Relaxed structures: I4/mcm Ta2Ni(101) on F-43m BN(110)

3 cells of Ta2Ni(101) on 8 of BN(110), with [10-1] along [1-1-4]; the film is strained by +4.9% and −2.9% in the plane and −0.4% along its normal. The learned potential PET-MAD placed the film on the substrate, for up to three pairs of terminations. DFT then relaxed up to 6 Å on each side of the interface, with the rest of the substrate held and the rest of the film rigid, and the same atoms of each slab alone.

The strained slab of I4/mcm Ta2Ni(101) alone (21 Ni and 42 Ta atoms), relaxed in r2SCAN+rVV10:
63
Lattice="2.5531 7.2211 0 -10.2122 0 0 0 0 25.6" pbc="T T F"
Ta -0.523 2.284 6.966
Ta -6.482 4.693 6.966
Ta -2.227 7.1 6.966
Ni -2.904 1.529 7.12
Ni 1.351 3.936 7.12
Ni -4.606 6.343 7.12
Ta -7.416 1.693 7.561
Ta -3.161 4.1 7.561
Ta 1.094 6.507 7.561
Ta -5.057 2.335 8.69
Ta -0.802 4.742 8.69
Ta -6.76 7.149 8.69
Ni -3.495 0.111 9.008
Ni 0.76 2.519 9.008
Ni -5.197 4.926 9.008
Ta -1.779 1.949 9.395
Ta -7.737 4.356 9.395
Ta -3.481 6.763 9.395
Ta -7.43 1.713 10.546
Ta -3.175 4.12 10.546
Ta 1.08 6.528 10.546
Ni 0.243 1.173 10.924
Ni -5.714 3.58 10.924
Ni -1.459 5.987 10.924
Ta -4.195 1.364 11.242
Ta 0.06 3.771 11.242
Ta -5.897 6.178 11.242
Ta -1.782 1.99 12.47
Ta -7.739 4.397 12.47
Ta -3.484 6.804 12.47
Ni -6.213 2.171 12.799
Ni -1.957 4.578 12.799
Ni 2.298 6.985 12.799
Ta -8.749 1.615 13.158
Ta -4.494 4.022 13.158
Ta -0.239 6.429 13.158
Ta -4.196 1.361 14.314
Ta 0.059 3.768 14.314
Ta -5.898 6.175 14.314
Ni -6.73 0.797 14.688
Ni -2.475 3.204 14.688
Ni 1.781 5.611 14.688
Ta -0.923 0.982 15.01
Ta -6.88 3.389 15.01
Ta -2.625 5.796 15.01
Ta -8.753 1.651 16.242
Ta -4.498 4.058 16.242
Ta -0.243 6.466 16.242
Ni -2.97 1.799 16.554
Ni 1.286 4.206 16.554
Ni -4.672 6.613 16.554
Ta -5.514 1.233 16.909
Ta -1.259 3.64 16.909
Ta -7.216 6.047 16.909
Ta -0.917 0.969 17.965
Ta -6.874 3.376 17.965
Ta -2.619 5.783 17.965
Ni -3.413 0.354 18.447
Ni 0.842 2.761 18.447
Ni -5.115 5.168 18.447
Ta -7.997 0.519 18.58
Ta -3.742 2.926 18.58
Ta 0.513 5.333 18.58

The strained slab of I4/mcm Ta2Ni(101) alone (21 Ni and 42 Ta atoms), relaxed in r2SCAN+rVV10:
63
Lattice="2.5531 7.2211 0 -10.2122 0 0 0 0 25.6" pbc="T T F"
Ta -4.474 1.841 6.602
Ta -0.216 4.255 6.603
Ta -6.183 6.657 6.607
Ta 0.017 1.599 7.534
Ta -5.93 3.993 7.534
Ta -1.682 6.405 7.535
Ni -2.452 1.067 7.741
Ni -8.405 3.475 7.738
Ni -4.154 5.881 7.739
Ta -6.949 1.283 8.002
Ta -2.691 3.689 7.999
Ta 1.559 6.1 8.007
Ta -4.506 1.893 9.335
Ta -0.251 4.3 9.335
Ta -6.208 6.708 9.336
Ni -8.918 2.091 9.653
Ni -4.662 4.497 9.654
Ni -0.409 6.905 9.655
Ta -1.239 1.493 10.054
Ta -7.196 3.9 10.053
Ta -2.942 6.307 10.054
Ta -6.9 1.282 11.188
Ta -2.645 3.688 11.188
Ta 1.609 6.095 11.188
Ni -9.415 0.731 11.555
Ni -5.16 3.137 11.555
Ni -0.906 5.544 11.555
Ta -3.637 0.915 11.897
Ta 0.618 3.322 11.897
Ta -5.339 5.729 11.897
Ta -1.23 1.569 13.119
Ta -7.187 3.976 13.119
Ta -2.932 6.383 13.119
Ni -5.66 1.75 13.448
Ni -1.405 4.157 13.448
Ni -7.362 6.564 13.448
Ta -8.197 1.194 13.808
Ta -3.941 3.601 13.808
Ta 0.314 6.008 13.808
Ta -3.63 0.943 14.966
Ta 0.625 3.35 14.966
Ta -5.332 5.757 14.966
Ni -6.178 0.373 15.339
Ni -1.923 2.78 15.339
Ni -7.88 5.187 15.339
Ta -0.388 0.551 15.649
Ta -6.345 2.958 15.649
Ta -2.09 5.365 15.649
Ta -8.181 1.121 16.969
Ta -3.926 3.528 16.969
Ta 0.329 5.935 16.969
Ni -2.431 1.387 17.233
Ni -8.388 3.794 17.233
Ni -4.133 6.201 17.233
Ta -4.92 0.798 17.484
Ta -0.665 3.205 17.484
Ta -6.622 5.612 17.484
Ta -0.454 0.51 18.476
Ta -6.411 2.917 18.476
Ta -2.156 5.324 18.476
Ni -9.017 2.297 18.987
Ni -4.762 4.704 18.987
Ni -0.507 7.111 18.987

The interface (88 B, 88 N, 21 Ni and 42 Ta atoms), relaxed in r2SCAN+rVV10:
239
Lattice="2.5531 7.2211 0 -10.2122 0 0 0 0 40.32" pbc="T T F"
N -8.936 2.765 6.815
N -6.383 2.765 6.815
N -3.83 2.765 6.815
N -1.277 2.765 6.815
N -6.383 6.375 6.815
N -3.83 6.375 6.815
N -1.277 6.375 6.815
N 1.276 6.375 6.815
B -7.66 3.421 7.034
B -5.107 3.421 7.034
B -2.554 3.421 7.034
B -0.001 3.421 7.034
B -7.66 7.031 7.034
B -5.107 7.031 7.034
B -2.554 7.031 7.034
B -0.001 7.031 7.034
B -8.936 1.801 8.038
B -6.383 1.801 8.038
B -3.83 1.801 8.038
B -1.277 1.801 8.038
B -6.383 5.412 8.038
B -3.83 5.412 8.038
B -1.277 5.412 8.038
B 1.276 5.412 8.038
N -7.659 0.923 8.056
N -5.106 0.923 8.056
N -2.553 0.923 8.056
N 0 0.923 8.056
N -7.659 4.534 8.056
N -5.106 4.534 8.056
N -2.553 4.534 8.056
N 0 4.534 8.056
N -8.936 2.706 9.363
N -6.383 2.706 9.363
N -3.83 2.706 9.363
N -1.277 2.706 9.363
B -7.659 3.607 9.379
B -5.106 3.607 9.379
B -2.553 3.607 9.379
B 0 3.607 9.379
N -6.383 6.317 9.363
N -3.83 6.317 9.363
N -1.277 6.317 9.363
N 1.276 6.317 9.363
B -7.659 7.217 9.379
B -5.106 7.217 9.379
B -2.553 7.217 9.379
B 0 7.217 9.379
N -7.659 0.903 10.631
N -5.106 0.903 10.631
N -2.553 0.903 10.631
N 0 0.903 10.631
B -8.936 1.805 10.631
B -6.383 1.805 10.631
B -3.83 1.805 10.631
B -1.276 1.805 10.631
N -7.659 4.513 10.631
N -5.106 4.513 10.631
N -2.553 4.513 10.631
N 0 4.513 10.631
B -6.383 5.416 10.631
B -3.83 5.416 10.631
B -1.277 5.416 10.631
B 1.276 5.416 10.631
B -7.659 0 11.908
B -5.106 0 11.908
B -2.553 0 11.908
B 0 0 11.908
N -8.936 2.708 11.908
N -6.383 2.708 11.908
N -3.83 2.708 11.908
N -1.277 2.708 11.908
B -7.659 3.611 11.908
B -5.106 3.611 11.908
B -2.553 3.611 11.908
B 0 3.611 11.908
N -6.383 6.319 11.908
N -3.83 6.319 11.908
N -1.277 6.319 11.908
N 1.276 6.319 11.908
N -7.659 0.903 13.184
N -5.106 0.903 13.184
N -2.553 0.903 13.184
N 0 0.903 13.184
B -8.936 1.805 13.184
B -6.383 1.805 13.184
B -3.83 1.805 13.184
B -1.276 1.805 13.184
N -7.659 4.513 13.184
N -5.106 4.513 13.184
N -2.553 4.513 13.184
N 0 4.513 13.184
B -6.383 5.416 13.184
B -3.83 5.416 13.184
B -1.277 5.416 13.184
B 1.276 5.416 13.184
B -7.659 0 14.461
B -5.106 0 14.461
B -2.553 0 14.461
B 0 0 14.461
N -8.936 2.708 14.461
N -6.383 2.708 14.461
N -3.83 2.708 14.461
N -1.277 2.708 14.461
B -7.659 3.611 14.461
B -5.106 3.611 14.461
B -2.553 3.611 14.461
B 0 3.611 14.461
N -6.383 6.319 14.461
N -3.83 6.319 14.461
N -1.277 6.319 14.461
N 1.276 6.319 14.461
N -7.659 0.903 15.738
N -5.106 0.903 15.738
N -2.553 0.903 15.738
N 0 0.903 15.738
B -8.936 1.805 15.738
B -6.383 1.805 15.738
B -3.83 1.805 15.738
B -1.276 1.805 15.738
N -7.659 4.513 15.738
N -5.106 4.513 15.738
N -2.553 4.513 15.738
N 0 4.513 15.738
B -6.383 5.416 15.738
B -3.83 5.416 15.738
B -1.277 5.416 15.738
B 1.276 5.416 15.738
B -2.551 0.002 17
N -8.945 2.709 17.008
N -6.384 2.705 17.001
N -3.832 2.704 17.015
N -1.267 2.711 17.024
B -7.66 3.597 16.992
B -5.109 3.6 17.011
B -2.549 3.604 17.017
B -0.005 3.619 17.003
N -6.382 6.309 17.008
N -3.833 6.302 17.014
N -1.283 6.32 17.027
N 1.281 6.32 16.997
B -7.656 7.206 16.992
B -5.102 7.21 17.003
B -2.566 7.211 17.027
N -7.668 0.921 18.259
N -5.123 0.888 18.319
N -2.537 0.929 18.267
N 0.007 0.905 18.325
B -8.94 1.79 18.291
B -6.388 1.789 18.298
B -3.846 1.764 18.285
B -1.263 1.81 18.338
N -7.661 4.523 18.3
N -5.114 4.484 18.308
N -2.558 4.521 18.346
N 0.001 4.561 18.273
B -6.363 5.389 18.305
B -3.853 5.395 18.341
B -1.28 5.437 18.332
B 1.278 5.42 18.282
B -2.535 3.449 19.446
B -7.653 3.455 19.355
B -7.646 7.031 19.374
B 0.037 7.188 19.443
N -3.825 2.65 19.549
N -8.935 2.751 19.52
B -5.143 3.493 19.536
B -0.013 3.641 19.472
N -6.373 6.332 19.535
N 1.286 6.363 19.518
B -5.096 7.204 19.481
N -6.438 2.704 19.554
N -1.244 2.776 19.59
N -3.882 6.31 19.55
N -1.237 6.403 19.611
B -2.604 7.103 19.601
Ni -7.589 1.366 21.012
Ni 0.295 5.48 21.042
Ni -3.912 3.575 21.179
Ta -3.684 0.865 21.285
Ta -5.314 5.811 21.443
Ta 0.721 3.058 21.592
Ta -6.016 0.427 22.622
Ta -1.807 2.737 22.611
Ta -7.85 5.232 22.594
Ni -1.695 0.154 22.773
Ni -3.297 5.012 22.867
Ni -7.545 2.649 23.002
Ta -9.275 0.671 23.145
Ta -5.127 3.22 23.282
Ta -0.853 5.492 23.258
Ta -3.652 0.988 24.434
Ta -5.374 5.822 24.427
Ta 0.561 3.359 24.486
Ni -1.131 1.498 24.762
Ni -7.106 3.985 24.84
Ni -2.844 6.37 24.799
Ta -2.655 3.749 25.129
Ta 1.586 6.15 25.11
Ta -6.907 1.365 25.174
Ta -9.354 0.735 26.325
Ta -5.071 3.157 26.331
Ta -0.829 5.559 26.324
Ni -4.9 0.542 26.687
Ni -0.645 2.949 26.687
Ni -6.602 5.356 26.687
Ta -2.364 1.099 27.047
Ta -8.321 3.506 27.047
Ta -4.066 5.913 27.047
Ta -6.947 1.342 28.232
Ta -2.692 3.749 28.232
Ta 1.563 6.156 28.232
Ni -4.394 1.906 28.575
Ni -0.139 4.313 28.575
Ni -6.096 6.72 28.575
Ta 0.028 1.718 28.903
Ta -5.929 4.125 28.903
Ta -1.674 6.532 28.903
Ta -2.363 1.07 30.113
Ta -8.32 3.477 30.113
Ta -4.065 5.884 30.113
Ni -8.159 0.896 30.48
Ni -3.904 3.303 30.48
Ni 0.351 5.71 30.48
Ta -5.59 1.444 30.775
Ta -1.335 3.851 30.775
Ta -7.292 6.258 30.775
Ta 0.068 1.724 32.059
Ta -5.889 4.131 32.059
Ta -1.634 6.538 32.059
Ni -7.624 2.278 32.374
Ni -3.369 4.685 32.374
Ni 0.886 7.092 32.374
Ta -3.107 2.008 32.588
Ta 1.148 4.415 32.588
Ta -4.809 6.822 32.588
Ta -5.617 1.504 33.525
Ta -1.362 3.911 33.525
Ta -7.32 6.318 33.525

The strained slab of I4/mcm Ta2Ni(101) alone (21 Ni and 42 Ta atoms), relaxed in r2SCAN+rVV10:
63
Lattice="2.5531 7.2211 0 -10.2122 0 0 0 0 25.6" pbc="T T F"
Ni -8.238 1.009 6.564
Ni -3.982 3.419 6.564
Ni 0.271 5.823 6.565
Ta -3.784 0.892 7.13
Ta 0.471 3.296 7.13
Ta -5.487 5.704 7.13
Ta -6.299 0.424 8.071
Ta -2.045 2.832 8.071
Ta -8.002 5.238 8.071
Ni -1.694 0.213 8.293
Ni -7.651 2.62 8.293
Ni -3.396 5.027 8.293
Ta -9.44 0.715 8.67
Ta -5.185 3.122 8.669
Ta -0.929 5.53 8.669
Ta -3.778 0.963 9.922
Ta 0.477 3.369 9.922
Ta -5.48 5.776 9.922
Ni -1.257 1.54 10.237
Ni -7.214 3.947 10.237
Ni -2.959 6.355 10.237
Ta -7.012 1.37 10.609
Ta -2.756 3.778 10.609
Ta 1.498 6.184 10.608
Ta -9.433 0.747 11.776
Ta -5.178 3.154 11.776
Ta -0.923 5.561 11.776
Ni -5.004 0.537 12.143
Ni -0.749 2.945 12.143
Ni -6.706 5.352 12.143
Ta -2.467 1.094 12.503
Ta -8.424 3.501 12.503
Ta -4.169 5.908 12.503
Ta -7.051 1.337 13.689
Ta -2.796 3.744 13.689
Ta 1.46 6.151 13.689
Ni -4.497 1.901 14.031
Ni -0.242 4.308 14.031
Ni -6.199 6.715 14.031
Ta -0.075 1.713 14.359
Ta -6.032 4.12 14.359
Ta -1.777 6.527 14.359
Ta -2.466 1.065 15.57
Ta -8.423 3.472 15.57
Ta -4.168 5.88 15.57
Ni -8.262 0.892 15.937
Ni -4.007 3.299 15.937
Ni 0.248 5.706 15.937
Ta -5.694 1.439 16.232
Ta -1.439 3.846 16.232
Ta -7.396 6.253 16.232
Ta -0.035 1.719 17.515
Ta -5.992 4.126 17.515
Ta -1.737 6.533 17.515
Ni -7.728 2.273 17.83
Ni -3.472 4.68 17.83
Ni 0.783 7.087 17.83
Ta -3.21 2.003 18.044
Ta 1.045 4.41 18.044
Ta -4.912 6.818 18.044
Ta -5.721 1.499 18.981
Ta -1.466 3.906 18.981
Ta -7.423 6.313 18.981
